Relaxed surfaces of ZnCl2 (I-42d)

Miller indices refer to the conventional cell with roughly a = 5.5 Å, c = 10.5 Å. A slab's termination, or an adsorbate's site, needn't be the most stable one. Unless it was free, the lattice is the bulk crystal's, which may come from another functional.

A (111) slab (24 Cl and 12 Zn atoms), relaxed in r2SCAN with the first 14 atoms held:
36
Lattice="7.804 0 0 -3.902 10.89 0 0 0 24.7496" pbc="T T F"
Cl 1.887 8.328 10.494
Cl -1.887 8.282 10.613
Zn 0 9.492 11.009
Cl 3.966 5.256 11.404
Cl -0.064 5.21 11.524
Zn -1.951 6.42 11.919
Cl 1.887 2.184 12.315
Cl 5.917 2.138 12.434
Zn 0 3.348 12.83
Cl 0.064 10.002 13.226
Cl 3.838 9.956 13.345
Zn 5.853 0.276 13.741
Cl -2.015 6.93 14.137
Cl 2.015 6.884 14.256
Cl 1.901 10.156 7.23
Cl 0.051 6.93 7.504
Cl 3.83 6.701 7.944
Zn 1.822 7.914 8.198
Cl 5.603 3.293 8.437
Zn 5.837 1.041 8.599
Cl 1.944 3.622 8.716
Zn 3.887 4.792 9.143
Cl -0.016 0.518 9.731
Cl 3.725 0.549 9.77
Zn 1.723 1.895 10.09
Cl 3.914 3.799 14.346
Zn 3.883 8.078 14.634
Cl 0.129 3.924 15.026
Zn 2.184 4.881 15.363
Cl 5.623 1.021 15.931
Cl 1.969 0.863 16.067
Zn 3.758 2.325 16.071
Zn -1.538 9.626 16.646
Cl 4.208 8.701 16.804
Cl 0.259 8.653 17.154
Cl 2.891 4.042 17.414

A (111) slab (48 Cl and 24 Zn atoms), relaxed in r2SCAN with the first 26 atoms held:
72
Lattice="11.5679 0 0 -6.3032 14.6932 0 0 0 24.8687" pbc="T T F"
Cl 9.836 2.761 10.613
Cl 0.9 10.107 10.613
Cl -0.502 6.329 10.732
Cl 2.13 13.676 10.732
Zn 0 4.145 11.128
Zn 2.632 11.492 11.128
Cl 6.243 1.84 11.524
Cl -2.693 9.187 11.524
Cl 7.559 5.649 11.643
Cl -1.377 12.996 11.643
Zn -2.234 7.018 12.039
Zn 0.398 14.364 12.039
Cl 4.052 4.833 12.434
Cl -4.884 12.18 12.434
Cl 2.65 1.055 12.554
Cl 5.282 8.402 12.554
Zn 5.784 6.217 12.949
Zn -3.152 13.564 12.949
Cl 0.459 3.913 13.345
Cl 3.091 11.259 13.345
Cl 10.711 0.375 13.464
Cl 1.775 7.722 13.464
Zn 0.918 1.744 13.86
Zn 3.55 9.09 13.86
Cl -1.732 6.906 14.256
Cl 0.9 14.252 14.256
Cl 5.1 13.096 6.978
Cl -0.698 2.348 7.104
Cl 2.605 9.427 7.317
Cl 0.287 12.285 7.597
Zn 11.306 0.432 7.943
Cl 8.81 5.307 7.948
Cl 7.556 1.551 8.097
Cl -1.3 8.823 8.113
Zn 0.553 10.288 8.305
Zn 9.023 3.246 8.461
Cl 6.453 8.319 8.473
Zn 4.209 8.731 8.712
Cl 3.866 0.71 8.815
Cl 5.329 4.24 8.919
Cl -3.492 11.687 8.903
Zn 5.991 12.45 9.004
Zn 5.592 1.927 9.241
Zn -3.193 9.443 9.151
Cl 1.775 3.666 9.804
Cl 3.139 7.167 9.937
Cl 4.551 10.841 9.986
Cl -5.934 14.478 9.993
Zn 3.636 4.921 10.182
Zn -2.966 10.92 13.766
Cl -0.699 10.453 14.055
Cl 4.856 2.392 14.562
Zn 8.908 0.988 14.734
Zn -0.052 8.387 14.651
Cl 8.458 3.185 14.915
Cl -2.798 12.874 15.066
Cl 6.231 5.933 15.176
Cl -4.035 9.465 15.18
Zn 6.361 3.69 15.651
Zn 5.701 10.481 15.844
Cl 1.613 1.73 16.082
Cl 2.685 5.277 16.075
Cl 4.097 8.984 16.079
Zn 3.429 3.09 16.199
Cl 5.394 12.558 16.426
Zn 0.628 5.714 16.839
Zn 3.133 12.96 16.811
Cl 0.425 7.968 16.851
Cl 9.429 0.461 16.955
Cl 1.721 11.448 17.139
Cl 5.236 3.376 17.659
Cl -0.775 4.379 17.664

A (101) slab (24 Cl and 12 Zn atoms), relaxed in r2SCAN with the first 14 atoms held:
36
Lattice="6.4084 0 0 -1.6566 9.9612 0 0 0 28.4897" pbc="T T F"
Cl 0.687 1.301 11.82
Cl 3.063 6.281 11.82
Cl 3.814 2.766 13.112
Cl -0.219 7.747 13.112
Zn 1.657 2.267 13.639
Zn 4.032 7.247 13.639
Cl 0.61 4.195 14.245
Cl 2.985 9.175 14.245
Zn 4.861 3.795 14.851
Zn 0.828 8.776 14.851
Cl 1.516 0.805 15.378
Cl 3.892 5.786 15.378
Cl 4.72 2.434 16.67
Cl 0.687 7.415 16.67
Cl 1.304 9.931 7.016
Cl 6.093 1.66 8.2
Cl 2.222 6.526 8.384
Zn 3.9 1.038 8.608
Cl -1.014 8.087 9.293
Cl 2.948 3.006 9.417
Zn 0.294 6.319 9.413
Zn 0.809 2.543 9.909
Zn 3.271 7.736 10.051
Cl -0.293 4.544 10.536
Cl 2.322 9.675 10.588
Cl 1.491 3.747 17.93
Cl 3.728 8.962 17.946
Zn 5.701 3.278 18.53
Zn 1.587 8.531 18.492
Zn 2.558 5.325 19.045
Cl 2.126 0.392 19.108
Cl 4.758 5.312 19.088
Zn 4.769 9.748 19.904
Cl 1.454 6.875 20.112
Cl 5.539 1.923 20.285
Cl 4.645 8.368 21.525

A (112) slab (40 Cl and 20 Zn atoms), relaxed in r2SCAN with the first 24 atoms held:
60
Lattice="7.804 0 0 0 12.8167 0 0 0 29.4163" pbc="T T F"
Cl 7.74 0.141 13.161
Cl 2.015 3.345 13.161
Cl 7.74 6.549 13.161
Cl 2.015 9.753 13.161
Cl 3.966 0.219 13.262
Cl 5.789 3.423 13.262
Cl 3.966 6.627 13.262
Cl 5.789 9.831 13.262
Zn 3.902 2.376 13.985
Zn 5.853 5.58 13.985
Zn 3.902 8.784 13.985
Zn 5.853 11.988 13.985
Cl 3.838 2.517 16.256
Cl 5.917 5.721 16.256
Cl 3.838 8.925 16.256
Cl 5.917 12.129 16.256
Cl 0.064 2.595 16.357
Cl 1.887 5.799 16.357
Cl 0.064 9.003 16.357
Cl 1.887 12.207 16.357
Zn 1.951 1.548 17.08
Zn 0 4.752 17.08
Zn 1.951 7.956 17.08
Zn 0 11.16 17.08
Cl 5.464 11.769 6.932
Cl 5.574 4.913 7.022
Cl 1.675 5.103 6.994
Cl 3.572 1.931 7.061
Cl 3.666 8.165 7.269
Cl 6.987 8.692 7.462
Zn 3.474 4.209 7.721
Zn 5.57 6.953 7.865
Zn 5.02 9.806 8.019
Zn 4.913 0.668 8.226
Cl 3.823 4.077 10.016
Cl 3.994 10.538 9.993
Cl 0.172 10.681 10.144
Cl 5.894 1.048 10.153
Cl 1.863 1.057 10.155
Cl 0.002 4.204 10.225
Cl 5.682 7.085 10.187
Cl 1.802 7.441 10.172
Zn 1.934 3.248 10.89
Zn 7.719 6.384 10.883
Zn 2.073 9.578 10.867
Zn 0.021 12.794 10.907
Cl 5.88 1.611 18.739
Cl 2.203 8.094 19.348
Cl 0.035 11.327 19.333
Cl 2.165 1.654 19.353
Cl 7.601 4.784 19.388
Cl 3.962 4.957 19.431
Zn 4.218 7.144 19.479
Cl 6.041 8.287 19.558
Zn 5.772 3.545 19.928
Zn 4.211 0.924 20.144
Cl 4.141 11.501 20.241
Zn 6.17 10.479 20.691
Cl 4.895 2.46 21.756
Cl 6.685 10.158 22.727
